Relaxed structures from a DFT study of gaseous tBuF; name: tert-butyl fluoride

They can include metastable forms and fragments. An ion may have rearranged or come apart. Learned potentials proposed many of the starting structures.

The neutral form of the molecule with SMILES CC(C)(C)F (4 C, 1 F and 9 H atoms, singlet), relaxed in ωB97X-D3(BJ):
14
pbc="F F F"
C -0.422 1.366 -0.306
C -0.096 0.021 0.33
C -0.901 -1.116 -0.287
C 1.401 -0.267 0.326
F -0.489 0.106 1.688
H -0.139 1.368 -1.37
H -1.5 1.574 -0.231
H 0.126 2.173 0.203
H -1.978 -0.905 -0.212
H -0.691 -2.061 0.236
H -0.641 -1.239 -1.35
H 1.609 -1.213 0.849
H 1.947 0.542 0.833
H 1.774 -0.348 -0.707

The cation of the molecule with SMILES CC(C)(C)F (4 C, 1 F and 9 H atoms, charge +1, doublet), relaxed in ωB97X-D3(BJ):
14
pbc="F F F"
C -0.651 -1.197 -0.626
C 0.237 -0.362 0.236
C -0.947 1.1 0.742
C 1.416 0.376 -0.306
F 0.444 -0.879 1.433
H -0.953 -0.668 -1.539
H -1.523 -1.579 -0.078
H -0.033 -2.071 -0.917
H -0.286 1.647 1.424
H -1.147 1.555 -0.234
H -1.759 0.528 1.205
H 1.164 0.944 -1.21
H 1.89 1.017 0.45
H 2.149 -0.41 -0.58

The neutral form of the molecule with SMILES [CH2]C(C)(C)F (4 C, 1 F and 8 H atoms, doublet), relaxed in ωB97X-D3(BJ):
13
pbc="F F F"
C 0.248 1.532 0.077
C 0.001 0.111 -0.311
C -1.339 -0.403 0.197
C 1.161 -0.8 0.069
F -0.075 0.08 -1.741
H -0.591 2.223 0.201
H 1.263 1.938 0.045
H -1.351 -0.417 1.298
H -1.518 -1.424 -0.171
H -2.154 0.246 -0.156
H 1.276 -0.838 1.164
H 0.981 -1.82 -0.303
H 2.099 -0.427 -0.369

The cation of the molecule with SMILES [CH2]C(C)(C)F (4 C, 1 F and 8 H atoms, charge +1, singlet), relaxed in ωB97X-D3(BJ):
13
pbc="F F F"
C 0.605 0.714 0.311
C -0.496 0.377 -0.579
C -1.766 -0.233 -0.21
C 1.554 -0.531 0.334
F -0.321 0.614 -1.823
H 0.218 0.906 1.322
H 1.148 1.588 -0.081
H -1.699 -0.759 0.752
H -2.175 -0.853 -1.021
H -2.458 0.627 -0.069
H 1.044 -1.425 0.719
H 1.963 -0.739 -0.665
H 2.385 -0.286 1.009

The anion of the molecule with SMILES [CH2]C(C)(C)F (4 C, 1 F and 8 H atoms, charge -1, singlet), relaxed in ωB97X-D3(BJ):
13
pbc="F F F"
C -0.721 1.392 -0.845
C -0.133 0.3 -0.325
C 1.28 0.295 0.194
C -0.846 -1.013 -0.147
F 0.457 -1.407 2.536
H -0.185 2.346 -0.925
H -1.764 1.373 -1.183
H 1.902 -0.387 -0.414
H 1.734 1.3 0.172
H 1.254 -0.135 1.222
H -0.694 -1.333 0.909
H -0.372 -1.787 -0.779
H -1.914 -0.945 -0.415
